Relaxed structures from a DFT study of these cases:
- bis(ethylbenzene)molybdenum adsorbed on a full inhibitor layer of (dimethylamino)trimethylsilane (bound by SiMe3(NMe2) + H* → SiC3H9* + C2H7N; 2.7 per nm²) on amorphous Al2O3 with 7.2 OH per nm²
- the reaction O-H* + Mo(PhEt)2 → O-Mo(PhEt)(PhEt·H)* (Mo(PhEt)2 = bis(ethylbenzene)molybdenum) at a full inhibitor layer of (dimethylamino)trimethylsilane (bound by SiMe3(NMe2) + H* → SiC3H9* + C2H7N; 2.7 per nm²) on amorphous Al2O3 with 7.2 OH per nm²
- bis(ethylbenzene)molybdenum adsorbed on a full inhibitor layer of (dimethylamino)trimethylsilane (bound by SiMe3(NMe2) + H* → SiC3H9* + C2H7N; 2.7 per nm²), less one molecule per cell, on amorphous Al2O3 with 7.2 OH per nm²
- the reaction O-H* + Mo(PhEt)2 → O-Mo(PhEt)(PhEt·H)* (Mo(PhEt)2 = bis(ethylbenzene)molybdenum) at a full inhibitor layer of (dimethylamino)trimethylsilane (bound by SiMe3(NMe2) + H* → SiC3H9* + C2H7N; 2.7 per nm²), less one molecule per cell, on amorphous Al2O3 with 7.2 OH per nm²

They can include metastable forms and reference structures, such as a clean host or a free molecule. Learned potentials proposed many of the starting structures, and made any amorphous part.

A slab (Al36C6H30O61Si2), relaxed in r2SCAN+rVV10 with the first 52 atoms held:
135
Lattice="10.3634 0 0 -0.0736 10.699 0 0 0 27.5" pbc="T T F"
H 0.559 4.656 6
H 9.607 0.713 6.199
H 5.632 10.403 6.731
O 0.467 5.129 6.829
O 9.748 10.666 6.761
H 9.216 6.821 7.071
O 5.081 10.394 7.52
H 5.85 3.325 7.611
H 1.074 0.032 7.696
O 8.667 6.339 7.703
O 9.895 2.857 7.856
O 7.309 9.059 7.923
O 7.394 1.112 8.008
O 5.21 2.731 8.013
O 2.407 3.369 8.13
Al 9.449 4.684 8.081
Al 1.776 5.05 8.104
O 2.843 6.349 8.106
Al 8.641 10.293 8.097
O 1.708 0.529 8.281
Al 1.059 2.227 8.485
Al 5.694 1.061 8.626
O 7.882 4.029 8.639
O 9.609 8.793 8.656
Al 8.473 2.212 8.85
Al 5.698 9.097 8.78
Al 8.071 7.672 8.858
O 3.776 9.044 9.201
Al 3.864 3.176 9.336
O 0.419 4.942 9.326
O 9.387 0.712 9.424
Al 3.141 7.388 9.432
O 4.031 1.361 9.509
O 6.329 7.542 9.528
Al 2.936 10.63 9.5
O 5.972 10.427 9.972
Al 6.879 4.149 10.114
O 0.801 2.328 10.245
O 5.134 4.168 10.174
Al 10.305 8.272 10.16
O 1.593 7.613 10.329
O 9.011 7.104 10.36
O 7.605 2.534 10.503
O 2.728 4.054 10.619
Al 0.226 0.58 10.739
O 4.096 6.629 10.674
Al 0.954 4.024 10.781
O 1.936 10.629 10.955
O 7.274 5.504 11.122
Al 5.875 6.843 11.183
O 9.971 9.604 11.252
Al 4.009 4.947 11.604
Al 5.878 10.122 11.641
Al 8.893 5.926 11.702
O 10.065 4.55 11.953
Al 8.007 1.817 12.091
Al 1.993 7.276 12.082
O 9.727 1.311 12.205
O 6.369 8.455 12.198
O 4.38 10.545 12.501
O 6.869 0.559 12.58
O 2.48 5.651 12.568
O 5.236 5.975 12.62
O 0.282 7.435 12.669
Al 2.546 10.395 12.688
O 4.496 3.598 12.803
Al 10.098 9.138 12.901
O 2.748 8.529 13.072
O 7.609 3.121 13.177
O 2.3 1.437 13.3
O 8.624 5.928 13.508
O 0.89 10.235 13.527
Al 0.375 1.221 13.719
Al 3.508 2.546 13.789
Al 6.014 3.342 13.806
Al 9.699 4.341 13.825
Al 7.073 8.522 13.879
Al 5.359 0.235 14.039
O 8.824 8.612 13.963
Al 2.26 5.395 14.303
Al 5.144 6.158 14.324
O 0.22 2.885 14.361
Al 9.959 7.045 14.448
O 5.06 1.914 14.498
O 0.556 5.521 14.535
H 1.622 3.336 14.833
O 2.582 3.709 14.792
O 6.503 7.154 14.805
O 6.625 10.005 14.791
O 6.037 4.726 14.928
O 3.499 6.552 14.88
Al 2.852 8.344 14.945
O 3.89 9.998 14.909
O 9.433 0.835 14.956
Al 7.653 5.625 15.091
O 0.99 8.042 15.188
O 8.651 4.155 15.354
Al 8.038 10.662 15.703
Al 9.271 2.515 15.783
O 8.861 6.752 15.94
H 3.907 10.074 15.879
H 0.824 8.365 16.084
O 7.647 1.611 16.329
H 8.538 7.605 16.291
O 3.059 8.602 16.691
O 8.402 9.441 16.862
H 0.979 5.518 17.034
H 7.08 1.872 17.054
O 10.223 2.567 17.218
H 2.92 7.879 17.303
H 2.384 4.484 17.374
C 1.473 4.913 17.8
H 8.668 5.006 18.289
H 0.096 7.659 18.284
Si 0.3 3.579 18.409
H 0.71 9.321 18.406
Si 8.591 9.26 18.487
H 1.764 5.572 18.623
H 7.476 7.044 18.605
H 6.317 8.357 18.834
C -0.043 8.623 18.784
H 9.014 0.977 18.886
C 9.146 4.439 19.093
C 7.328 8.019 19.075
C 8.394 0.199 19.339
H 7.346 0.51 19.27
H 2.02 2.066 19.346
H 8.418 3.725 19.488
C 1.162 2.608 19.753
H 0.158 8.465 19.847
H 9.389 5.143 19.893
H 0.498 1.874 20.214
H 7.381 7.867 20.157
H 8.642 0.141 20.401
H 1.53 3.267 20.543

A slab (Al36C22H50MoO61Si2), relaxed in r2SCAN+rVV10 with the first 52 atoms held:
172
Lattice="10.3634 0 0 -0.0736 10.699 0 0 0 30" pbc="T T F"
H 0.559 4.656 6
H 9.607 0.713 6.199
H 5.632 10.403 6.731
O 0.467 5.129 6.829
O 9.748 10.666 6.761
H 9.216 6.821 7.071
O 5.081 10.394 7.52
H 5.85 3.325 7.611
H 1.074 0.032 7.696
O 8.667 6.339 7.703
O 9.895 2.857 7.856
O 7.309 9.059 7.923
O 7.394 1.112 8.008
O 5.21 2.731 8.013
O 2.407 3.369 8.13
Al 9.449 4.684 8.081
Al 1.776 5.05 8.104
O 2.843 6.349 8.106
Al 8.641 10.293 8.097
O 1.708 0.529 8.281
Al 1.059 2.227 8.485
Al 5.694 1.061 8.626
O 7.882 4.029 8.639
O 9.609 8.793 8.656
Al 8.473 2.212 8.85
Al 5.698 9.097 8.78
Al 8.071 7.672 8.858
O 3.776 9.044 9.201
Al 3.864 3.176 9.336
O 0.419 4.942 9.326
O 9.387 0.712 9.424
Al 3.141 7.388 9.432
O 4.031 1.361 9.509
O 6.329 7.542 9.528
Al 2.936 10.63 9.5
O 5.972 10.427 9.972
Al 6.879 4.149 10.114
O 0.801 2.328 10.245
O 5.134 4.168 10.174
Al 10.305 8.272 10.16
O 1.593 7.613 10.329
O 9.011 7.104 10.36
O 7.605 2.534 10.503
O 2.728 4.054 10.619
Al 0.226 0.58 10.739
O 4.096 6.629 10.674
Al 0.954 4.024 10.781
O 1.936 10.629 10.955
O 7.274 5.504 11.122
Al 5.875 6.843 11.183
O 9.971 9.604 11.252
Al 4.009 4.947 11.604
Al 5.872 10.112 11.63
Al 8.899 5.926 11.703
O 10.052 4.529 11.947
Al 8.009 1.812 12.088
Al 1.994 7.275 12.076
O 9.723 1.293 12.233
O 6.371 8.459 12.206
O 4.385 10.582 12.463
O 6.866 0.551 12.583
O 2.486 5.655 12.576
O 5.237 5.976 12.622
O 0.269 7.406 12.637
Al 2.56 10.4 12.676
O 4.499 3.593 12.787
Al 10.114 9.116 12.9
O 2.738 8.547 13.045
O 7.617 3.12 13.171
O 2.303 1.424 13.336
O 8.605 5.909 13.504
O 0.896 10.221 13.537
Al 0.359 1.19 13.765
Al 3.518 2.544 13.781
Al 6.017 3.36 13.79
Al 9.663 4.299 13.818
Al 7.092 8.526 13.885
Al 5.446 0.247 13.992
O 8.841 8.582 13.96
Al 2.245 5.422 14.314
Al 5.131 6.181 14.323
O 0.186 2.853 14.397
Al 9.945 7.008 14.427
O 5.084 1.915 14.476
O 0.531 5.473 14.506
O 2.597 3.724 14.786
O 6.5 7.161 14.809
O 4.061 9.904 14.826
O 6.707 10.017 14.808
H 1.654 3.347 14.865
O 6.014 4.734 14.924
O 3.492 6.593 14.883
Al 2.832 8.394 14.935
O 9.489 0.782 15.09
Al 7.636 5.619 15.092
O 0.985 7.96 15.128
O 8.617 4.139 15.353
Al 9.255 2.514 15.826
H 4.107 10.043 15.798
Al 8.058 10.627 15.825
O 8.852 6.733 15.932
H 2.268 0.898 15.956
H 0.935 8.188 16.072
O 7.634 1.6 16.348
H 8.541 7.571 16.321
O 2.756 8.79 16.646
H 4.49 1.784 16.73
H 0.95 5.513 16.841
H 5.775 8.732 16.879
C 2.482 0.966 17.019
H 6.983 1.912 16.976
O 8.33 9.437 17.063
H 4.088 6.866 17.193
O 10.105 2.659 17.322
C 3.791 1.34 17.428
H 0.606 0.075 17.514
H 2.2 4.433 17.494
C 1.305 5.013 17.744
C 5.219 8.56 17.794
C 1.537 0.446 17.909
H 8.402 5.323 17.908
H 0.882 8.633 17.924
H 5.603 6.423 17.966
C 4.762 7.143 18.015
Mo 3.422 9.934 18.123
H 10.202 7.229 18.18
Si -0.006 3.851 18.399
H 1.591 5.784 18.461
C 0.081 8.232 18.543
H 4.81 4.005 18.602
Si 8.832 9.164 18.619
H 6.13 1.861 18.699
C 8.716 4.688 18.737
C 4.047 1.377 18.838
H 7.959 3.908 18.877
C 5.426 9.453 18.863
H 6.168 10.24 18.85
H 9.468 0.896 18.985
H 7.327 7.199 19.118
C 1.871 0.284 19.276
C 4.013 6.989 19.289
C 5.283 2.031 19.374
C 8.933 0.108 19.517
H 3.522 6.041 19.483
H 0.498 8.102 19.547
C 5.053 3.534 19.558
H 8.73 5.296 19.642
H 7.905 0.454 19.664
C 3.072 0.892 19.727
C 7.819 7.992 19.68
H 1.622 2.869 20.018
H 5.931 4.034 19.969
C 4.55 9.271 19.97
H 1.081 10.595 19.983
C 0.605 3.259 20.068
H 4.213 3.706 20.234
C 3.865 8.001 20.169
H 5.565 1.575 20.329
H 7.065 8.479 20.294
H 8.533 7.508 20.352
H 9.365 0.002 20.517
H 10.332 2.494 20.517
H 0.612 4.122 20.742
H 3.308 0.861 20.784
H 4.649 9.918 20.831
H 2.381 6.985 21.311
C 3.045 7.848 21.419
H 2.403 8.729 21.54
H 4.543 6.789 22.572
C 3.914 7.676 22.666
H 4.574 8.534 22.812
H 3.301 7.568 23.562

A slab (Al36C22H50MoO61Si2), relaxed in r2SCAN+rVV10 with the first 52 atoms held:
172
Lattice="10.3634 0 0 -0.0736 10.699 0 0 0 30" pbc="T T F"
H 0.559 4.656 6
H 9.607 0.713 6.199
H 5.632 10.403 6.731
O 0.467 5.129 6.829
O 9.748 10.666 6.761
H 9.216 6.821 7.071
O 5.081 10.394 7.52
H 5.85 3.325 7.611
H 1.074 0.032 7.696
O 8.667 6.339 7.703
O 9.895 2.857 7.856
O 7.309 9.059 7.923
O 7.394 1.112 8.008
O 5.21 2.731 8.013
O 2.407 3.369 8.13
Al 9.449 4.684 8.081
Al 1.776 5.05 8.104
O 2.843 6.349 8.106
Al 8.641 10.293 8.097
O 1.708 0.529 8.281
Al 1.059 2.227 8.485
Al 5.694 1.061 8.626
O 7.882 4.029 8.639
O 9.609 8.793 8.656
Al 8.473 2.212 8.85
Al 5.698 9.097 8.78
Al 8.071 7.672 8.858
O 3.776 9.044 9.201
Al 3.864 3.176 9.336
O 0.419 4.942 9.326
O 9.387 0.712 9.424
Al 3.141 7.388 9.432
O 4.031 1.361 9.509
O 6.329 7.542 9.528
Al 2.936 10.63 9.5
O 5.972 10.427 9.972
Al 6.879 4.149 10.114
O 0.801 2.328 10.245
O 5.134 4.168 10.174
Al 10.305 8.272 10.16
O 1.593 7.613 10.329
O 9.011 7.104 10.36
O 7.605 2.534 10.503
O 2.728 4.054 10.619
Al 0.226 0.58 10.739
O 4.096 6.629 10.674
Al 0.954 4.024 10.781
O 1.936 10.629 10.955
O 7.274 5.504 11.122
Al 5.875 6.843 11.183
O 9.971 9.604 11.252
Al 4.009 4.947 11.604
Al 5.873 10.112 11.631
Al 8.902 5.927 11.704
O 10.055 4.528 11.95
Al 8.008 1.811 12.087
Al 1.993 7.276 12.079
O 9.723 1.298 12.229
O 6.371 8.455 12.198
O 4.386 10.577 12.466
O 6.867 0.549 12.584
O 2.489 5.659 12.583
O 5.235 5.975 12.624
O 0.263 7.398 12.633
Al 2.56 10.397 12.675
O 4.5 3.592 12.78
Al 10.118 9.11 12.902
O 2.733 8.549 13.048
O 7.614 3.12 13.169
O 2.301 1.428 13.324
O 8.604 5.904 13.506
O 0.896 10.224 13.534
Al 0.362 1.194 13.755
Al 3.515 2.548 13.772
Al 6.014 3.36 13.784
Al 9.667 4.297 13.822
Al 7.09 8.515 13.873
Al 5.438 0.241 13.997
O 8.837 8.581 13.957
Al 2.244 5.434 14.322
Al 5.122 6.184 14.324
O 0.186 2.85 14.403
Al 9.939 7.003 14.434
O 5.081 1.915 14.469
O 0.529 5.469 14.518
O 2.603 3.732 14.784
O 6.499 7.156 14.804
O 4.049 9.911 14.839
O 6.7 10.002 14.798
H 1.663 3.353 14.871
O 6.006 4.731 14.924
O 3.489 6.604 14.9
Al 2.81 8.416 14.954
O 9.485 0.778 15.069
Al 7.63 5.611 15.088
O 0.966 7.958 15.117
O 8.61 4.129 15.352
H 2.25 0.805 15.817
Al 9.24 2.498 15.814
H 4.057 10.067 15.811
Al 8.066 10.606 15.792
O 8.843 6.722 15.936
H 0.969 8.218 16.061
O 7.618 1.571 16.323
H 8.537 7.567 16.315
H 4.347 1.919 16.603
O 2.644 8.833 16.648
H 5.728 8.718 16.672
C 2.425 0.948 16.877
H 6.93 1.888 16.908
H 0.9 5.529 16.954
O 8.374 9.418 17.022
H 4.086 6.948 17.24
C 3.649 1.477 17.303
O 10.058 2.61 17.333
H 0.513 10.659 17.375
H 2.094 4.341 17.517
C 5.268 8.666 17.65
C 1.467 0.43 17.784
C 1.233 4.949 17.817
H 8.281 5.22 17.857
H 0.905 8.582 18.014
C 4.625 7.382 18.084
H 4.678 4.132 18.167
H 10.199 7.194 18.235
Mo 3.408 10.016 18.164
H 6.292 10.445 18.328
Si 10.256 3.796 18.423
H 5.345 6.621 18.437
H 5.983 2.038 18.635
H 1.568 5.645 18.587
C 0.065 8.201 18.596
Si 8.812 9.124 18.591
C 5.59 9.658 18.572
C 3.896 1.534 18.705
C 8.589 4.604 18.702
H 7.852 3.804 18.831
H 7.342 7.122 18.925
H 9.35 0.86 18.993
C 3.623 7.766 19.132
C 1.725 0.407 19.155
C 5.09 2.276 19.226
C 4.836 3.787 19.192
H 2.741 7.152 19.269
C 8.853 0.049 19.526
C 2.933 1.008 19.6
H 5.679 4.34 19.609
H 8.56 5.221 19.6
C 7.758 7.907 19.556
H 0.41 8.085 19.628
H 7.817 0.354 19.701
H 3.94 4.037 19.764
C 4.917 9.688 19.823
H 1.003 0.037 19.864
C 0.419 3.226 20.132
H 6.942 8.346 20.124
C 3.887 8.733 20.085
H 5.312 1.962 20.25
H 1.454 2.89 20.165
H 8.433 7.417 20.264
H 10.15 2.433 20.537
H 9.236 10.645 20.515
H 5.156 10.441 20.562
H 3.157 1.018 20.66
H 0.331 4.09 20.799
H 2.09 8.448 21.186
C 3.113 8.788 21.371
H 3.05 9.815 21.74
H 3.813 6.865 22.086
C 3.769 7.9 22.429
H 4.791 8.226 22.633
H 3.21 7.928 23.366
